Relaxed surfaces of LiAlSi5 (Cmc21)

Miller indices refer to the conventional cell with roughly a = 3.9 Å, b = 10.8 Å, c = 12.7 Å. A slab's termination, or an adsorbate's site, needn't be the most stable one. Unless it was free, the lattice is the bulk crystal's, which may come from another functional.

A (001) slab (2 Al, 2 Li and 10 Si atoms), relaxed in r2SCAN with the first 5 atoms held:
14
Lattice="3.9244 0 0 1.9622 5.4132 0 0 0 26.995" pbc="T T F"
Si 3.924 4.556 11.156
Li 1.962 2.131 13.368
Al 3.924 4.733 13.627
Si 3.924 0.465 14.537
Si 3.924 2.746 15.14
Al 1.962 0.562 7.509
Si 1.962 4.801 7.867
Si 1.962 2.663 8.594
Si 3.924 2.495 9.93
Si 3.924 0.139 10.207
Si 1.962 2.878 16.5
Si 1.962 5.235 16.824
Si 1.962 0.847 17.79
Li 3.924 1.073 19.345

A (001) slab (4 Al, 4 Li and 20 Si atoms), relaxed in r2SCAN with the first 10 atoms held:
28
Lattice="3.9244 0 0 0 10.8265 0 0 0 27.2543" pbc="T T F"
Si 0 4.556 11.415
Si 1.962 9.969 11.415
Li 1.962 2.131 13.627
Li 0 7.544 13.627
Al 0 4.733 13.887
Al 1.962 10.147 13.887
Si 0 0.465 14.796
Si 1.962 5.878 14.796
Si 0 2.746 15.399
Si 1.962 8.159 15.399
Li 0 3.072 7.318
Al 1.962 0.577 7.598
Al 0 5.988 7.78
Si 0 10.274 8.144
Si 1.962 4.762 8.169
Si 0 8.109 8.83
Si 1.962 2.594 8.959
Si 1.962 7.918 10.154
Si 0 2.476 10.261
Si 0 0.111 10.472
Si 1.962 5.549 10.485
Si 1.962 2.875 16.751
Si 0 8.283 16.758
Si 1.962 5.228 17.084
Si 0 10.624 17.115
Si 1.962 0.818 17.939
Si 0 6.257 18.049
Li 1.962 6.396 19.659

A (001) slab (4 Al, 4 Li and 20 Si atoms), relaxed in r2SCAN with the first 10 atoms held:
28
Lattice="3.9244 0 0 0 10.8265 0 0 0 27.2543" pbc="T T F"
Si 0 4.556 11.415
Si 1.962 9.969 11.415
Li 1.962 2.131 13.627
Li 0 7.544 13.627
Al 0 4.733 13.887
Al 1.962 10.147 13.887
Si 0 0.465 14.796
Si 1.962 5.878 14.796
Si 0 2.746 15.399
Si 1.962 8.159 15.399
Li 0 3.032 7.243
Al 1.962 0.595 7.448
Al 0 6.001 7.786
Si 1.962 4.759 8.164
Si 0 10.333 8.15
Si 0 8.147 8.795
Si 1.962 2.566 8.915
Si 1.962 7.93 10.131
Si 0 2.479 10.247
Si 0 0.122 10.481
Si 1.962 5.565 10.478
Si 1.962 2.873 16.76
Si 0 8.289 16.76
Si 1.962 5.23 17.085
Si 0 10.635 17.12
Si 1.962 0.823 17.974
Si 0 6.261 18.051
Li 1.962 6.408 19.664

A (112) slab (8 Al, 8 Li and 40 Si atoms), relaxed in r2SCAN with the first 20 atoms held:
56
Lattice="5.7579 0 0 2.6747 15.1175 0 0 0 26.7364" pbc="T T F"
Si 0.502 2.117 11.58
Si 2.946 4.983 11.807
Si 2.646 1.211 11.964
Si 4.858 8.615 12.24
Si 2.068 10.823 12.316
Si 5.895 12.257 12.317
Li 3.086 14.685 12.508
Al 3.113 7.111 13.066
Si 7.002 8.762 13.213
Si 4.28 10.719 13.177
Si 3.224 3.111 13.266
Al 5.728 14.444 13.47
Si 5.436 2.432 13.805
Li 5.755 6.417 13.775
Si 4.922 0.316 14.8
Si 1.608 3.183 15.027
Si 3.983 14.528 15.184
Si 3.521 6.814 15.461
Si 6.489 9.022 15.537
Si 4.558 10.456 15.537
Al 5.45 4.746 7.58
Li 2.479 8.878 7.952
Si 3.938 3.111 8.504
Si 1.885 4.23 8.485
Si 4.636 6.895 8.523
Si 6.406 10.567 8.654
Si 2.447 6.404 9.153
Li 1.663 1.553 9.321
Si 7.503 14.081 9.556
Si 3.508 12.75 9.728
Al 4.732 9.158 9.805
Si 5.831 12.472 9.91
Si 4.516 4.938 10.049
Si 2.623 10.593 9.976
Al 4.399 1.263 10.186
Si 0.99 4.25 10.692
Li 7.147 8.308 10.652
Li 7.188 12.803 15.679
Si 1.947 1.33 16.413
Al 1.773 5.278 16.375
Si 5.712 6.969 16.439
Si 2.952 8.923 16.384
Al 4.199 12.63 16.754
Si 4.118 0.613 17.005
Li 4.405 4.634 16.952
Si 6.095 13.741 18.077
Si 0.369 1.205 18.156
Si 3.216 8.622 18.732
Si 2.318 12.56 18.737
Si 2.25 4.824 18.844
Si 1.526 7.026 18.795
Si 4.979 7.048 18.768
Si 3.895 14.23 18.925
Al 6.128 3.417 19.12
Si 4.408 4.953 19.588
Li 2.419 10.494 20.131
